Relaxed crystal structures

InN (Fm-3m), relaxed in r2SCANh:
{"group": "Fm-3m", "cell": {"a": 4.638}, "sites": [["In", "4a", 0, 0, 0], ["N", "4b", 0.5, 0.5, 0.5]]}

In31GaN32 (Pm-3m), relaxed in r2SCANh:
{"group": "Pm-3m", "cell": {"a": 9.253}, "sites": [["In", "1a", 0, 0, 0], ["In", "3c", 0, 0.5, 0.5], ["In", "3d", 0.5, 0, 0], ["In", "12i", 0, 0.2503, 0.2503], ["In", "12j", 0.5, 0.2522, 0.2522], ["Ga", "1b", 0.5, 0.5, 0.5], ["N", "6e", 0.2506, 0, 0], ["N", "6f", 0.2606, 0.5, 0.5], ["N", "8g", 0.2499, 0.2499, 0.2499], ["N", "12h", 0.2516, 0.5, 0]]}

In31SnN32 (Pm-3m), relaxed in r2SCANh:
{"group": "Pm-3m", "cell": {"a": 9.292}, "sites": [["In", "1a", 0, 0, 0], ["In", "3c", 0, 0.5, 0.5], ["In", "3d", 0.5, 0, 0], ["In", "12i", 0, 0.2498, 0.2498], ["In", "12j", 0.5, 0.2494, 0.2494], ["Sn", "1b", 0.5, 0.5, 0.5], ["N", "6e", 0.2508, 0, 0], ["N", "6f", 0.2589, 0.5, 0.5], ["N", "8g", 0.2503, 0.2503, 0.2503], ["N", "12h", 0.2519, 0.5, 0]]}

In31SnN32 (Pm-3m), relaxed in r2SCAN:
{"group": "Pm-3m", "cell": {"a": 9.325}, "sites": [["In", "1a", 0, 0, 0], ["In", "3c", 0, 0.5, 0.5], ["In", "3d", 0.5, 0, 0], ["In", "12i", 0, 0.2498, 0.2498], ["In", "12j", 0.5, 0.2494, 0.2494], ["Sn", "1b", 0.5, 0.5, 0.5], ["N", "6e", 0.2507, 0, 0], ["N", "6f", 0.2585, 0.5, 0.5], ["N", "8g", 0.2503, 0.2503, 0.2503], ["N", "12h", 0.2518, 0.5, 0]]}

BiIn31N32 (Pm-3m), relaxed in r2SCANh:
{"group": "Pm-3m", "cell": {"a": 9.311}, "sites": [["Bi", "1a", 0, 0, 0], ["In", "1b", 0.5, 0.5, 0.5], ["In", "3c", 0, 0.5, 0.5], ["In", "3d", 0.5, 0, 0], ["In", "12i", 0, 0.2526, 0.2526], ["In", "12j", 0.5, 0.2505, 0.2505], ["N", "6e", 0.2609, 0, 0], ["N", "6f", 0.251, 0.5, 0.5], ["N", "8g", 0.2497, 0.2497, 0.2497], ["N", "12h", 0.2524, 0.5, 0]]}

In31GeN32 (Pm-3m), relaxed in r2SCAN:
{"group": "Pm-3m", "cell": {"a": 9.304}, "sites": [["In", "1a", 0, 0, 0], ["In", "3c", 0, 0.5, 0.5], ["In", "3d", 0.5, 0, 0], ["In", "12i", 0, 0.2501, 0.2501], ["In", "12j", 0.5, 0.2518, 0.2518], ["Ge", "1b", 0.5, 0.5, 0.5], ["N", "6e", 0.2511, 0, 0], ["N", "6f", 0.2695, 0.5, 0.5], ["N", "8g", 0.2501, 0.2501, 0.2501], ["N", "12h", 0.2531, 0.5, 0]]}

In31AsN32 (Pm-3m), relaxed in r2SCAN:
{"group": "Pm-3m", "cell": {"a": 9.308}, "sites": [["In", "1a", 0, 0, 0], ["In", "3c", 0, 0.5, 0.5], ["In", "3d", 0.5, 0, 0], ["In", "12i", 0, 0.25, 0.25], ["In", "12j", 0.5, 0.2505, 0.2505], ["As", "1b", 0.5, 0.5, 0.5], ["N", "6e", 0.2498, 0, 0], ["N", "6f", 0.2509, 0.5, 0.5], ["N", "8g", 0.2502, 0.2502, 0.2502], ["N", "12h", 0.2499, 0.5, 0]]}

In31ZrN32 (Pm-3m), relaxed in r2SCAN:
{"group": "Pm-3m", "cell": {"a": 9.329}, "sites": [["In", "1a", 0, 0, 0], ["In", "3c", 0, 0.5, 0.5], ["In", "3d", 0.5, 0, 0], ["In", "12i", 0, 0.2497, 0.2497], ["In", "12j", 0.5, 0.2487, 0.2487], ["Zr", "1b", 0.5, 0.5, 0.5], ["N", "6e", 0.2504, 0, 0], ["N", "6f", 0.2566, 0.5, 0.5], ["N", "8g", 0.2506, 0.2506, 0.2506], ["N", "12h", 0.251, 0.5, 0]]}

In31VN32 (Pm-3m), relaxed in r2SCAN:
{"group": "Pm-3m", "cell": {"a": 9.29}, "sites": [["In", "1a", 0, 0, 0], ["In", "3c", 0, 0.5, 0.5], ["In", "3d", 0.5, 0, 0], ["In", "12i", 0, 0.2502, 0.2502], ["In", "12j", 0.5, 0.2518, 0.2518], ["V", "1b", 0.5, 0.5, 0.5], ["N", "6e", 0.2504, 0, 0], ["N", "6f", 0.2594, 0.5, 0.5], ["N", "8g", 0.2499, 0.2499, 0.2499], ["N", "12h", 0.2513, 0.5, 0]]}

In31SbN32 (Pm-3m), relaxed in r2SCANh:
{"group": "Pm-3m", "cell": {"a": 9.305}, "sites": [["In", "1a", 0, 0, 0], ["In", "3c", 0, 0.5, 0.5], ["In", "3d", 0.5, 0, 0], ["In", "12i", 0, 0.2495, 0.2495], ["In", "12j", 0.5, 0.2484, 0.2484], ["Sb", "1b", 0.5, 0.5, 0.5], ["N", "6e", 0.2499, 0, 0], ["N", "6f", 0.2544, 0.5, 0.5], ["N", "8g", 0.2505, 0.2505, 0.2505], ["N", "12h", 0.2505, 0.5, 0]]}

In31SiN32 (Pm-3m), relaxed in r2SCANh:
{"group": "Pm-3m", "cell": {"a": 9.261}, "sites": [["In", "1a", 0, 0, 0], ["In", "3c", 0, 0.5, 0.5], ["In", "3d", 0.5, 0, 0], ["In", "12i", 0, 0.2502, 0.2502], ["In", "12j", 0.5, 0.2533, 0.2533], ["Si", "1b", 0.5, 0.5, 0.5], ["N", "6e", 0.2518, 0, 0], ["N", "6f", 0.2801, 0.5, 0.5], ["N", "8g", 0.25, 0.25, 0.25], ["N", "12h", 0.2545, 0.5, 0]]}

PbIn31N32 (Pm-3m), relaxed in r2SCANh:
{"group": "Pm-3m", "cell": {"a": 9.306}, "sites": [["Pb", "1a", 0, 0, 0], ["In", "1b", 0.5, 0.5, 0.5], ["In", "3c", 0, 0.5, 0.5], ["In", "3d", 0.5, 0, 0], ["In", "12i", 0, 0.2519, 0.2519], ["In", "12j", 0.5, 0.2504, 0.2504], ["N", "6e", 0.2552, 0, 0], ["N", "6f", 0.2506, 0.5, 0.5], ["N", "8g", 0.2495, 0.2495, 0.2495], ["N", "12h", 0.2511, 0.5, 0]]}

In31TiN32 (Pm-3m), relaxed in r2SCANh:
{"group": "Pm-3m", "cell": {"a": 9.275}, "sites": [["In", "1a", 0, 0, 0], ["In", "3c", 0, 0.5, 0.5], ["In", "3d", 0.5, 0, 0], ["In", "12i", 0, 0.25, 0.25], ["In", "12j", 0.5, 0.251, 0.251], ["Ti", "1b", 0.5, 0.5, 0.5], ["N", "6e", 0.251, 0, 0], ["N", "6f", 0.2655, 0.5, 0.5], ["N", "8g", 0.2506, 0.2506, 0.2506], ["N", "12h", 0.2524, 0.5, 0]]}

In31AlN32 (Pm-3m), relaxed in r2SCANh:
{"group": "Pm-3m", "cell": {"a": 9.245}, "sites": [["In", "1a", 0, 0, 0], ["In", "3c", 0, 0.5, 0.5], ["In", "3d", 0.5, 0, 0], ["In", "12i", 0, 0.2503, 0.2503], ["In", "12j", 0.5, 0.2527, 0.2527], ["Al", "1b", 0.5, 0.5, 0.5], ["N", "6e", 0.2508, 0, 0], ["N", "6f", 0.2654, 0.5, 0.5], ["N", "8g", 0.2497, 0.2497, 0.2497], ["N", "12h", 0.2521, 0.5, 0]]}
